Relaxed point defects in Al6C3N2 (R-3m)

Each is one defect in a periodic cell, named by the atoms that it adds and removes. Nearby atoms may have rearranged, and its site needn't be the most stable one. Unless it was free, the lattice is the bulk crystal's, which may come from another functional.

N in place of one Al atom (Al53C27N19, charge +1, atomic moments summing to 0.6 μB), loosely relaxed in r2SCAN:
99
Lattice="-4.8848 -8.4607 0 4.8848 -8.4607 0 0 -1.8802 13.4188" pbc="T T T"
C 0 -11.282 0.004
C -3.252 -5.634 0.002
C 0 -5.642 0.003
C 3.251 -5.633 0.002
C 0.001 -0.005 0.001
Al -0.001 -13.154 1.007
Al -1.632 -10.341 0.998
Al 1.63 -10.341 0.996
Al -3.229 -7.517 0.962
Al -0.001 -7.527 1.001
Al 3.227 -7.515 0.962
Al -1.633 -4.7 1.003
Al 1.629 -4.7 1.004
Al -0.001 -1.905 0.954
N -0.006 -13.17 2.823
N -1.639 -10.342 2.818
N 1.627 -10.341 2.816
N -3.23 -7.508 2.761
N -0.006 -7.53 2.82
N 3.217 -7.507 2.761
N -1.638 -4.701 2.822
N 1.624 -4.703 2.823
N -0.006 -1.922 2.755
Al -0.002 -16.926 3.338
Al -1.635 -14.115 3.516
Al 1.63 -14.115 3.519
Al -3.272 -11.281 3.514
Al -0.002 -11.282 3.508
Al 3.266 -11.281 3.516
Al -1.639 -8.455 3.518
Al 1.633 -8.455 3.518
Al -0.004 -5.643 3.528
C 0.004 -16.922 5.174
C 0.003 -11.28 5.424
C 0.001 -5.641 5.449
C -1.626 -14.124 5.454
C 1.63 -14.125 5.458
C -3.273 -11.27 5.452
C 3.28 -11.268 5.456
C -1.647 -8.451 5.457
C 1.653 -8.449 5.457
Al -3.351 -7.576 5.718
Al 3.353 -7.578 5.718
Al -0.001 -1.772 5.717
Al -0.002 -13.157 5.784
Al -1.625 -10.346 5.786
Al 1.623 -10.344 5.783
Al -0.001 -7.528 5.813
Al -1.634 -4.699 5.813
Al 1.63 -4.7 5.807
Al -1.568 -14.15 7.587
Al 1.567 -14.153 7.59
Al 0.002 -11.281 7.614
Al -3.268 -11.207 7.588
Al 3.272 -11.199 7.588
Al -1.703 -8.489 7.589
Al 1.708 -8.49 7.587
Al -0.001 -5.642 7.609
N 0.001 -16.921 7.975
C -0.004 -13.155 7.986
C -1.626 -10.347 7.987
C 1.62 -10.345 7.988
C -3.591 -7.713 8.012
C 3.584 -7.718 8.008
C -0.004 -7.536 7.983
C -1.643 -4.696 7.985
C 1.634 -4.698 7.989
C -0.007 -1.498 8.008
Al 0.003 -13.157 9.9
Al -1.621 -10.343 9.901
Al 1.628 -10.342 9.901
Al 0.002 -7.521 9.906
Al -1.629 -4.701 9.91
Al 1.634 -4.7 9.913
Al -3.287 -7.538 9.986
Al 3.295 -7.539 9.985
Al 0.003 -1.839 9.986
N -1.62 -14.108 10.607
N 1.634 -14.11 10.608
N -3.258 -11.274 10.603
N 0.007 -11.281 10.611
N 3.274 -11.275 10.602
N -1.629 -8.45 10.605
N 1.641 -8.449 10.604
N 0.006 -5.641 10.605
N 0.006 -16.918 10.685
Al -1.628 -14.102 12.43
Al 1.632 -14.102 12.432
Al -3.251 -11.284 12.424
Al 0.003 -11.28 12.429
Al 3.255 -11.284 12.423
Al -1.616 -8.454 12.427
Al 1.62 -8.453 12.426
Al 0.002 -5.652 12.421
Al 0.002 -16.915 12.487
C -3.251 -13.166 13.404
C -1.623 -10.345 13.404
C 1.624 -10.342 13.404
C -1.633 -4.704 13.404

C in place of one Al atom (Al53C28N18, charge +1), loosely relaxed in r2SCAN:
99
Lattice="-4.8848 -8.4607 0 4.8848 -8.4607 0 0 -1.8802 13.4188" pbc="T T T"
C 0.001 -11.283 0.002
C -3.251 -5.633 0
C 0 -5.642 0
C 3.251 -5.633 0.001
C 0.001 -0.005 0.001
Al -0.001 -13.154 1.007
Al -1.634 -10.342 0.997
Al 1.632 -10.342 0.996
Al -3.228 -7.517 0.962
Al -0.001 -7.524 1
Al 3.226 -7.517 0.962
Al -1.634 -4.7 1.005
Al 1.63 -4.7 1.003
Al -0.001 -1.904 0.955
N -0.007 -13.171 2.824
N -1.641 -10.342 2.817
N 1.628 -10.341 2.817
N -3.232 -7.509 2.762
N -0.006 -7.531 2.821
N 3.219 -7.508 2.762
N -1.638 -4.701 2.824
N 1.624 -4.703 2.823
N -0.006 -1.921 2.757
Al -0.002 -16.925 3.34
Al -1.635 -14.116 3.52
Al 1.629 -14.116 3.521
Al -3.272 -11.281 3.518
Al -0.003 -11.282 3.509
Al 3.267 -11.28 3.519
Al -1.641 -8.456 3.52
Al 1.634 -8.455 3.52
Al -0.003 -5.643 3.529
C 0.004 -16.922 5.178
C 0.003 -11.28 5.425
C 0.001 -5.642 5.449
C -1.626 -14.126 5.46
C 1.629 -14.127 5.462
C -3.274 -11.27 5.458
C 3.281 -11.267 5.461
C -1.649 -8.45 5.461
C 1.654 -8.449 5.461
Al -3.352 -7.576 5.724
Al 3.352 -7.579 5.724
Al -0.001 -1.771 5.726
Al -0.002 -13.157 5.792
Al -1.626 -10.345 5.794
Al 1.624 -10.344 5.792
Al -0.002 -7.527 5.816
Al -1.633 -4.699 5.816
Al 1.629 -4.701 5.811
Al -1.578 -14.147 7.597
Al 1.576 -14.149 7.598
Al 0.002 -11.281 7.617
Al -3.27 -11.218 7.598
Al 3.273 -11.211 7.597
Al -1.694 -8.483 7.598
Al 1.698 -8.483 7.597
Al -0.001 -5.642 7.612
C 0.001 -16.921 7.952
C -0.005 -13.157 7.986
C -1.627 -10.347 7.987
C 1.621 -10.345 7.989
C -3.568 -7.7 8.002
C 3.564 -7.707 7.997
C -0.004 -7.534 7.984
C -1.642 -4.697 7.986
C 1.632 -4.699 7.99
C -0.008 -1.522 7.997
Al 0.002 -13.158 9.899
Al -1.62 -10.343 9.899
Al 1.628 -10.342 9.9
Al 0.003 -7.518 9.904
Al -1.625 -4.701 9.909
Al 1.631 -4.701 9.911
Al -3.291 -7.54 9.97
Al 3.299 -7.54 9.968
Al 0.004 -1.834 9.969
N -1.62 -14.113 10.602
N 1.634 -14.114 10.601
N -3.261 -11.27 10.598
N 0.008 -11.281 10.611
N 3.278 -11.27 10.597
N -1.633 -8.449 10.6
N 1.647 -8.446 10.599
N 0.006 -5.641 10.608
N 0.007 -16.918 10.685
Al -1.627 -14.103 12.427
Al 1.63 -14.104 12.427
Al -3.252 -11.283 12.421
Al 0.002 -11.281 12.429
Al 3.257 -11.282 12.421
Al -1.619 -8.454 12.424
Al 1.623 -8.453 12.423
Al 0.001 -5.652 12.423
Al 0.002 -16.915 12.487
C -3.251 -13.165 13.402
C 3.251 -13.165 13.401
C -1.623 -10.344 13.402
C 1.625 -10.343 13.401

Al in place of one N atom (Al55C27N17, charge +2), loosely relaxed in r2SCAN:
99
Lattice="-4.8848 -8.4607 0 4.8848 -8.4607 0 0 -1.8802 13.4188" pbc="T T T"
C -3.234 -11.302 0.033
C 0.019 -11.282 0.014
C -1.617 -8.466 0.041
C 1.646 -8.46 0.025
C -3.264 -5.663 0.007
C 3.267 -5.663 0.005
C 0 -5.649 0.036
C -1.612 -2.84 0.044
C 0.014 -0.092 0.146
Al 0.014 -13.226 0.961
Al -1.612 -10.355 1.001
Al 1.649 -10.358 0.996
Al -3.303 -7.527 1.019
Al 0.022 -7.525 1.011
Al 3.311 -7.537 0.998
Al -1.625 -4.707 0.998
Al 1.646 -4.716 1.005
Al 0.014 -1.915 1.06
N 0.018 -13.187 2.801
N -1.622 -10.361 2.832
N 1.653 -10.361 2.827
N -3.239 -7.546 2.849
N 0.025 -7.547 2.849
N -1.612 -4.727 2.825
N 1.656 -4.729 2.846
N 3.288 -7.544 2.851
N 0.035 -1.929 2.885
Al 0.049 -16.963 3.52
Al -1.579 -14.115 3.481
Al 1.652 -14.123 3.5
Al -3.225 -11.299 3.533
Al 0.012 -11.295 3.489
Al 3.291 -11.306 3.513
Al -1.613 -8.49 3.514
Al 1.662 -8.498 3.485
Al 0.007 -5.656 3.486
C -1.57 -14.111 5.445
C 1.668 -14.11 5.431
C 0.018 -11.276 5.419
C 3.307 -11.288 5.44
C 0.027 -5.659 5.441
C 0.055 -16.944 5.485
C -3.219 -11.32 5.492
C -1.585 -8.475 5.473
C 1.684 -8.489 5.452
Al 3.317 -7.538 5.644
Al 0.07 -13.138 5.749
Al 0.042 -7.543 5.671
Al 1.661 -4.736 5.66
Al -1.607 -10.358 5.84
Al 1.662 -10.409 5.751
Al -3.212 -7.519 5.802
Al -1.613 -4.691 5.774
Al 0.04 -1.907 5.806
Al -1.498 -14.06 7.506
Al 1.697 -8.596 7.494
Al -0.032 -5.623 7.53
Al 1.67 -14.074 7.603
Al 0.036 -11.277 7.632
Al 3.297 -11.283 7.642
Al -1.551 -8.46 7.642
Al 0.051 -16.944 7.65
Al -3.221 -11.357 7.667
C 0.056 -13.147 8
C -1.607 -10.354 8.016
C 1.666 -10.384 8.003
C -3.204 -7.501 8.016
C -1.594 -4.696 7.988
C 0.125 -7.506 8.129
C 1.673 -4.859 8.147
C 0.045 -1.903 8.089
C 3.274 -7.499 8.152
Al 1.723 -6.726 9
Al 0.079 -13.032 9.927
Al -1.648 -10.316 9.95
Al 1.641 -10.266 9.935
Al -3.161 -7.272 9.927
Al -1.57 -4.628 9.92
Al -0.902 -15.703 10.005
Al -0.014 -1.94 10.042
Al -0.198 -7.592 10.108
Al 1.655 -4.529 10.088
N -1.618 -13.975 10.627
N 1.751 -13.925 10.632
N 0.004 -11.205 10.63
N 1.488 -8.386 10.617
N 3.252 -11.28 10.651
N -3.229 -11.243 10.698
N -1.76 -8.432 10.682
N 0.047 -5.635 10.652
Al 0.02 -16.958 12.172
Al 1.625 -14.106 12.443
Al 1.663 -8.449 12.433
Al -1.583 -14.126 12.458
Al 0.019 -11.269 12.455
Al 3.298 -11.277 12.482
Al -3.277 -11.249 12.526
Al -1.675 -8.489 12.514
Al 0.017 -5.637 12.492

Al in place of one N atom (Al55C27N17, charge +4), loosely relaxed in r2SCAN:
99
Lattice="-4.8848 -8.4607 0 4.8848 -8.4607 0 0 -1.8802 13.4188" pbc="T T T"
C -3.256 -11.281 0.039
C 0 -11.275 0.029
C 3.257 -11.279 0.041
C -4.882 -8.464 0.035
C -3.242 -5.637 0.043
C 3.254 -5.639 0.027
C -1.629 -8.459 0.054
C 1.632 -8.456 0.054
C 0.002 -5.641 0.062
Al 0.001 -13.19 1.015
Al -1.628 -10.336 1.026
Al 1.628 -10.334 1.028
Al -3.28 -7.513 1.023
Al 3.283 -7.513 1.02
Al -1.614 -4.692 1.025
Al 1.614 -4.69 1.021
Al 0.001 -1.893 1.019
Al 0.002 -7.527 1.055
N -1.623 -10.343 2.845
N 1.613 -10.342 2.847
N -1.634 -4.706 2.842
N 1.625 -4.707 2.839
N -0.004 -1.887 2.842
N -0.005 -13.171 2.851
N -3.264 -7.529 2.861
N -0.004 -7.542 2.867
N 3.255 -7.526 2.858
Al -0.002 -16.949 3.487
Al -1.649 -14.094 3.485
Al 1.646 -14.095 3.485
Al -3.239 -11.282 3.502
Al -0.002 -11.267 3.518
Al 3.237 -11.282 3.505
Al -1.612 -8.481 3.525
Al 1.613 -8.479 3.527
Al -0.002 -5.658 3.508
C -1.642 -14.096 5.447
C 1.644 -14.1 5.448
C -3.24 -11.28 5.431
C 3.245 -11.28 5.433
C 0.001 -5.663 5.429
C 0.003 -16.947 5.458
C 0.003 -11.291 5.469
C -1.629 -8.468 5.48
C 1.636 -8.465 5.481
Al 0 -13.164 5.62
Al -3.254 -7.529 5.606
Al 3.256 -7.526 5.615
Al -1.582 -4.685 5.728
Al 1.576 -4.683 5.72
Al 0 -1.942 5.688
Al -1.625 -10.353 5.819
Al 1.624 -10.352 5.819
Al -0.002 -7.524 5.815
Al 0.007 -17.083 7.497
Al -1.734 -14.016 7.474
Al 1.733 -14.031 7.477
Al -3.251 -11.292 7.608
Al 0.003 -11.315 7.635
Al 3.253 -11.292 7.607
Al -1.639 -8.468 7.621
Al 1.641 -8.47 7.614
Al 0 -5.643 7.618
C -1.633 -10.355 8.015
C 1.629 -10.353 8.012
C -0.002 -7.525 8.018
C -1.605 -4.695 8.006
C 1.595 -4.692 8.011
C -0.001 -1.937 8.038
C -0.001 -13.256 8.128
C -3.33 -7.496 8.147
C 3.325 -7.494 8.138
Al -0.004 -15.056 8.76
Al -1.634 -10.339 9.94
Al 1.634 -10.332 9.937
Al -0.013 -7.519 9.941
Al -1.612 -4.69 9.925
Al 1.612 -4.678 9.931
Al 0.004 -2.124 9.912
Al 2.876 -7.407 10.026
Al 0.001 -12.977 10.094
Al -2.931 -7.449 10.059
N 0.003 -5.645 10.641
N -1.635 -14.076 10.661
N 1.63 -14.079 10.669
N -3.241 -11.301 10.656
N 3.247 -11.293 10.657
N 0.003 -11.209 10.684
N -1.551 -8.487 10.703
N 1.548 -8.477 10.697
Al 0.011 -16.923 12.338
Al -1.628 -14.098 12.504
Al 1.633 -14.095 12.509
Al -3.254 -11.279 12.485
Al 3.259 -11.279 12.486
Al 0.003 -11.244 12.509
Al -1.604 -8.475 12.531
Al 1.611 -8.471 12.525
Al 0.001 -5.638 12.469

Al in place of one N atom (Al55C27N17, charge -2), loosely relaxed in r2SCAN:
99
Lattice="-4.8848 -8.4607 0 4.8848 -8.4607 0 0 -1.8802 13.4188" pbc="T T T"
C -1.622 -8.443 0.01
C 1.651 -8.439 0.002
C 0.009 -5.614 0.009
C -1.609 -2.806 0.036
C -3.263 -11.268 0.051
C 0.008 -11.223 0.105
C 0.028 -0.067 0.104
C -3.095 -5.583 0.201
C 3.116 -5.559 0.2
Al 0.009 -13.295 0.929
Al -1.628 -10.322 1.002
Al 1.646 -10.33 0.991
Al -3.312 -7.452 0.955
Al 0.015 -7.473 0.957
Al 3.328 -7.445 0.952
Al 0.009 -1.879 1.026
Al -1.58 -4.68 1.056
Al 1.582 -4.683 1.058
N -0.003 -13.174 2.796
N -1.648 -10.34 2.834
N 1.639 -10.341 2.827
N -3.268 -7.521 2.807
N -0.003 -7.503 2.798
N 3.258 -7.522 2.804
N -1.6 -4.675 2.886
N 1.587 -4.674 2.888
N -0.01 -1.895 2.863
Al -0.003 -16.92 3.491
Al -1.631 -14.097 3.488
Al 1.627 -14.097 3.489
Al -3.274 -11.28 3.531
Al 0 -11.299 3.469
Al 3.268 -11.282 3.531
Al 1.63 -8.453 3.471
Al -1.636 -8.449 3.474
Al -0.002 -5.62 3.538
C -0.002 -16.935 5.428
C -1.624 -14.11 5.426
C 1.623 -14.112 5.429
C 0.001 -11.29 5.418
C -1.623 -8.466 5.408
C 1.613 -8.47 5.401
C -3.258 -11.291 5.463
C 3.259 -11.295 5.463
C 0 -5.635 5.46
Al 1.633 -10.351 5.743
Al -1.638 -10.348 5.745
Al -0.004 -13.177 5.79
Al -3.26 -7.53 5.767
Al -0.007 -7.508 5.762
Al 3.244 -7.531 5.772
Al -1.643 -4.72 5.815
Al 1.635 -4.717 5.808
Al -0.004 -1.893 5.791
Al 1.579 -8.48 7.537
Al -0.006 -16.938 7.594
Al -3.246 -11.293 7.629
Al -0.004 -11.257 7.554
Al 3.24 -11.296 7.628
Al -1.599 -8.478 7.551
Al -0.003 -5.646 7.633
Al -1.631 -14.123 7.65
Al 1.619 -14.125 7.658
C -3.24 -7.563 7.94
C 3.211 -7.561 7.902
C -0.01 -13.144 7.978
C -1.632 -10.343 8.008
C 1.619 -10.344 8.001
C -0.011 -7.525 7.971
C -1.645 -4.721 8.005
C 1.628 -4.716 8.012
C -0.009 -1.901 8.016
Al -3.145 -7.999 9.802
Al 3.14 -8.003 9.757
Al -0.007 -12.775 9.853
Al -1.61 -10.344 9.948
Al 1.61 -10.347 9.94
Al -0.001 -7.528 9.908
Al -1.675 -4.719 9.942
Al 1.671 -4.708 9.952
Al -0.002 -2.058 9.955
N -3.204 -11.354 10.638
N 3.225 -11.383 10.617
N -1.521 -8.493 10.629
N 1.521 -8.495 10.606
N 0.007 -5.658 10.63
Al -0.027 -14.998 10.678
N -1.51 -13.763 10.708
N 1.497 -13.806 10.685
N 0.009 -11.114 10.66
Al -0.042 -17.091 11.677
Al 1.731 -8.398 12.443
Al 1.579 -14.15 12.522
Al -1.585 -14.127 12.536
Al -3.268 -11.257 12.473
Al 0.009 -11.268 12.486
Al 3.301 -11.231 12.451
Al -1.675 -8.399 12.472
Al 0.008 -5.631 12.469

Al in place of one N atom (Al55C27N17, charge -1, atomic moments summing to 0.3 μB), loosely relaxed in r2SCAN:
99
Lattice="-4.8848 -8.4607 0 4.8848 -8.4607 0 0 -1.8802 13.4188" pbc="T T T"
C 0.007 -11.278 0.032
C -1.623 -8.461 0.032
C 1.643 -8.457 0.027
C 0.008 -5.626 0.056
C -1.609 -2.833 0.058
C 1.62 -2.832 0.064
C -3.117 -5.606 0.222
C 3.13 -5.586 0.24
C 0.014 -0.139 0.194
Al 0.005 -13.313 0.954
Al -1.641 -10.368 0.974
Al 1.653 -10.37 0.971
Al -3.35 -7.479 0.963
Al 0.012 -7.495 0.993
Al 3.358 -7.48 0.971
Al -1.589 -4.682 1.056
Al 1.592 -4.679 1.061
Al 0.004 -1.921 1.062
N -0.002 -13.185 2.836
N -1.63 -10.354 2.823
N 1.622 -10.353 2.821
N -3.267 -7.534 2.839
N -0.002 -7.53 2.832
N 3.255 -7.535 2.844
N -1.605 -4.69 2.894
N 1.589 -4.688 2.901
N -0.007 -1.915 2.904
Al -0.002 -16.943 3.478
Al -1.656 -14.105 3.462
Al 1.653 -14.107 3.464
Al -3.247 -11.283 3.523
Al 0 -11.287 3.48
Al 3.243 -11.285 3.523
Al -1.626 -8.477 3.489
Al 1.623 -8.478 3.494
Al -0.004 -5.65 3.527
C 0.001 -16.943 5.449
C -1.644 -14.098 5.434
C 1.644 -14.102 5.435
C -1.626 -8.477 5.447
C -0.002 -5.663 5.449
C -3.237 -11.276 5.453
C 0.002 -11.306 5.455
C 3.239 -11.278 5.453
C 1.627 -8.476 5.452
Al -0.002 -13.18 5.62
Al -3.249 -7.531 5.701
Al 3.244 -7.528 5.706
Al -0.003 -1.936 5.716
Al -1.617 -10.355 5.833
Al 1.614 -10.355 5.838
Al -0.004 -7.533 5.821
Al -1.596 -4.686 5.768
Al 1.585 -4.684 5.758
Al -0.001 -17.081 7.499
Al -1.72 -14.04 7.509
Al 1.709 -14.049 7.513
Al -3.261 -11.285 7.639
Al 3.258 -11.286 7.644
Al -1.644 -8.467 7.641
Al 1.635 -8.466 7.64
Al -0.004 -5.645 7.626
Al -0.002 -11.359 7.685
C -1.625 -10.361 8.027
C 1.613 -10.36 8.021
C -3.31 -7.494 8.047
C -0.009 -7.525 8.003
C 3.292 -7.49 8.043
C -1.612 -4.695 7.996
C 1.594 -4.692 7.998
C -0.003 -1.933 8.051
C -0.005 -13.301 8.165
Al -0.012 -15.168 8.898
Al -1.638 -10.333 9.984
Al 1.636 -10.328 9.977
Al -0.013 -7.498 9.953
Al -1.605 -4.653 9.952
Al 1.6 -4.648 9.953
Al 0.01 -1.941 10.014
Al -2.949 -7.475 10.081
Al 2.914 -7.453 10.077
Al -0.001 -13.032 10.15
N 3.245 -11.314 10.646
N 0.003 -5.621 10.638
N -1.734 -13.953 10.665
N 1.742 -13.969 10.663
N -3.228 -11.312 10.658
N 0.006 -11.223 10.675
N -1.479 -8.471 10.679
N 1.456 -8.463 10.667
Al -0.029 -16.674 11.324
Al -1.571 -14.229 12.486
Al 1.578 -14.231 12.483
Al 0.008 -11.258 12.507
Al -3.315 -11.248 12.497
Al 3.335 -11.236 12.488
Al -1.665 -8.439 12.524
Al 1.714 -8.436 12.507
Al 0.007 -5.63 12.484

Al in place of one C atom (Al55C26N18, charge -1), loosely relaxed in r2SCAN:
99
Lattice="-4.8848 -8.4607 0 4.8848 -8.4607 0 0 -1.8802 13.4188" pbc="T T T"
C -1.663 -14.039 -0.001
C 1.66 -14.03 0.002
C 0.002 -11.28 -0.001
Al -4.883 -8.459 0.002
C -1.552 -8.467 0.003
Al 0 -13.161 0.999
Al -1.63 -10.341 0.999
Al 1.625 -10.343 0.997
Al 0 -7.541 0.977
Al -3.105 -7.433 1.043
Al 3.104 -7.431 1.041
Al -1.648 -4.688 0.978
Al 1.645 -4.69 0.975
Al 0.001 -2.058 1.039
N -0.005 -13.165 2.817
N -1.635 -10.343 2.818
N 1.625 -10.342 2.816
N -0.004 -7.522 2.804
N -1.633 -4.702 2.805
N 1.624 -4.703 2.803
N -3.195 -7.485 2.866
N 3.188 -7.484 2.865
N -0.003 -1.958 2.862
Al 0.001 -16.923 3.447
Al -1.641 -14.091 3.533
Al 1.639 -14.091 3.534
Al -3.257 -11.295 3.535
Al -0.002 -11.281 3.514
Al 3.255 -11.295 3.535
Al -1.615 -8.456 3.534
Al 1.613 -8.455 3.533
Al -0.001 -5.64 3.504
C 0.005 -16.922 5.394
C -1.624 -14.093 5.446
C 1.633 -14.093 5.447
C 0.005 -11.279 5.43
C 3.258 -11.281 5.45
C -1.618 -8.462 5.446
C 1.628 -8.462 5.445
C 0.005 -5.639 5.425
C -3.25 -11.281 5.451
Al 0.001 -13.157 5.796
Al -1.627 -10.343 5.81
Al 1.628 -10.343 5.811
Al -3.26 -7.523 5.782
Al 0.001 -7.516 5.801
Al 3.263 -7.524 5.783
Al -1.623 -4.699 5.813
Al 1.625 -4.699 5.813
Al 0.001 -1.876 5.784
Al 0.003 -16.925 7.632
Al -1.621 -14.101 7.603
Al 1.627 -14.1 7.603
Al -3.258 -11.276 7.633
Al 0.003 -11.284 7.616
Al 3.264 -11.277 7.634
Al -1.624 -8.457 7.606
Al 1.631 -8.457 7.606
Al 0.003 -5.643 7.62
C -0.001 -13.161 7.992
C -1.624 -10.338 7.972
C 1.622 -10.338 7.97
C -3.255 -7.519 7.966
C 0 -7.521 7.986
C 3.254 -7.519 7.965
C -1.629 -4.707 7.969
C 1.628 -4.707 7.971
C -0.001 -1.878 8.021
Al 0.005 -13.159 9.913
Al -1.61 -10.344 9.884
Al 1.62 -10.343 9.883
Al -3.251 -7.504 9.881
Al 0.006 -7.519 9.903
Al 3.261 -7.505 9.881
Al -1.635 -4.708 9.882
Al 1.645 -4.709 9.884
Al 0.004 -1.877 9.968
N 0.007 -16.842 10.554
N -1.62 -14.097 10.613
N 1.637 -14.097 10.61
N -3.185 -11.316 10.553
N 0.008 -11.277 10.613
N 3.2 -11.315 10.55
N -1.622 -8.458 10.601
N 1.638 -8.457 10.598
N 0.008 -5.635 10.599
Al 0.003 -16.745 12.377
Al -1.643 -14.11 12.441
Al 1.65 -14.111 12.438
Al -3.103 -11.367 12.377
Al 3.112 -11.367 12.374
Al 0.003 -11.257 12.44
Al -1.623 -8.456 12.42
Al 1.634 -8.459 12.417
Al 0.003 -5.64 12.417
C -3.219 -13.222 13.417
C 1.555 -10.331 13.414
C 0.001 -7.519 13.417
C -1.658 -4.769 13.412
